Relaxed structures from a DFT study of gaseous HCOF; name: formyl fluoride

They can include metastable forms and fragments. An ion may have rearranged or come apart. Learned potentials proposed many of the starting structures.

The neutral form of C(O)HF (1 C, 1 F, 1 H and 1 O atoms, singlet), relaxed in ωB97X-D3(BJ):
4
pbc="F F F"
C 0.02 0.017 -0.083
O 0.323 -0.716 -0.952
H -0.071 1.109 -0.122
F -0.272 -0.41 1.157

The cation of C(O)HF (1 C, 1 F, 1 H and 1 O atoms, charge +1, doublet), relaxed in ωB97X-D3(BJ):
4
pbc="F F F"
C 0.002 0.029 0.002
O 0.157 -0.737 -0.961
H 0.128 1.114 -0.182
F -0.287 -0.406 1.14

The anion of C(O)HF (1 C, 1 F, 1 H and 1 O atoms, charge -1, doublet), relaxed in ωB97X-D3(BJ):
4
pbc="F F F"
C -0.247 0.058 -0.152
O 0.168 -0.681 -1.065
H 0.129 1.105 -0.033
F -0.051 -0.482 1.25
